Relaxed surfaces of YCo3Ni2 (P6/mmm)

Miller indices refer to the conventional cell with roughly a = 4.9 Å, c = 4.0 Å. A slab's termination, or an adsorbate's site, needn't be the most stable one. Unless it was free, the lattice is the bulk crystal's, which may come from another functional.

A (11-20) slab (24 Co, 16 Ni and 8 Y atoms, net moment 47.7 μB), relaxed in r2SCAN:
48
Lattice="7.9914 0 0 0 8.4211 0 0 0 25.0238" pbc="T T F"
Co 1.998 2.064 7.864
Co 1.998 6.357 7.864
Co 1.998 0 8.888
Co 5.994 0 8.86
Ni 4.024 1.299 8.933
Ni 7.964 1.299 8.933
Ni 4.024 7.122 8.933
Ni 7.964 7.122 8.933
Y 0.085 4.211 8.95
Y 3.91 4.211 8.95
Co 5.994 2.108 10.017
Co 5.994 6.313 10.017
Co 1.998 2.167 10.102
Co 1.998 6.254 10.102
Co 5.994 4.211 11.226
Y 0 0 11.341
Y 3.996 0 11.341
Ni 4.013 2.769 11.298
Ni 7.974 2.769 11.298
Co 1.998 4.211 11.338
Ni 4.013 5.652 11.298
Ni 7.974 5.652 11.298
Co 1.998 2.105 12.511
Co 5.994 2.106 12.513
Co 1.998 6.316 12.511
Co 5.994 6.315 12.513
Co 5.994 0 13.686
Ni 0.017 1.441 13.725
Ni 3.979 1.441 13.725
Y 0 4.211 13.683
Y 3.996 4.211 13.683
Ni 0.017 6.98 13.725
Ni 3.979 6.98 13.725
Co 1.998 0 13.798
Co 5.994 2.044 14.922
Co 5.994 6.377 14.922
Co 1.998 2.103 15.006
Co 1.998 6.318 15.006
Y 4.081 0 16.074
Y 7.906 0 16.074
Ni 0.028 2.912 16.091
Ni 3.968 2.912 16.091
Co 5.994 4.211 16.136
Ni 0.028 5.509 16.091
Ni 3.968 5.509 16.091
Co 1.998 4.211 16.164
Co 5.994 2.146 17.159
Co 5.994 6.275 17.159

A (11-20) slab with O added as an adsorbate (24 Co, 16 Ni, 1 O and 8 Y atoms, net moment 47.8 μB), relaxed in r2SCAN with the first 26 atoms held:
49
Lattice="7.9914 0 0 0 8.4211 0 0 0 25.0238" pbc="T T F"
Co 1.998 2.064 6.614
Co 1.998 6.357 6.614
Co 1.998 0 7.638
Co 5.994 0 7.61
Ni 4.024 1.299 7.683
Ni 7.964 1.299 7.683
Y 0.085 4.211 7.7
Y 3.91 4.211 7.7
Ni 4.024 7.122 7.683
Ni 7.964 7.122 7.683
Co 5.994 2.108 8.767
Co 5.994 6.313 8.767
Co 1.998 2.167 8.852
Co 1.998 6.254 8.852
Ni 4.013 2.769 10.048
Ni 7.974 2.769 10.048
Co 5.994 4.211 9.976
Ni 4.013 5.652 10.048
Ni 7.974 5.652 10.048
Y 0 0 10.091
Y 3.996 0 10.091
Co 1.998 4.211 10.088
Co 1.998 2.105 11.261
Co 5.994 2.106 11.263
Co 1.998 6.316 11.261
Co 5.994 6.315 11.263
Y 4.01 4.21 12.378
Y 7.977 4.21 12.378
Co 1.998 0 12.541
Co 5.994 0 12.459
Ni 0.027 1.366 12.592
Ni 3.968 1.366 12.592
Ni 0.028 7.054 12.591
Ni 3.967 7.054 12.591
Co 5.994 2.133 13.601
Co 5.994 6.29 13.6
Co 1.998 2.101 13.77
Co 1.998 6.319 13.769
Ni 0.001 2.916 14.778
Ni 3.995 2.916 14.778
Co 1.998 4.212 14.814
Ni 0.002 5.509 14.777
Ni 3.993 5.509 14.777
Co 5.994 4.215 14.946
Y 4.101 -0.001 15.003
Y 7.886 -0.001 15.003
Co 5.994 1.981 15.929
Co 5.994 6.436 15.929
O 5.994 0.001 16.217
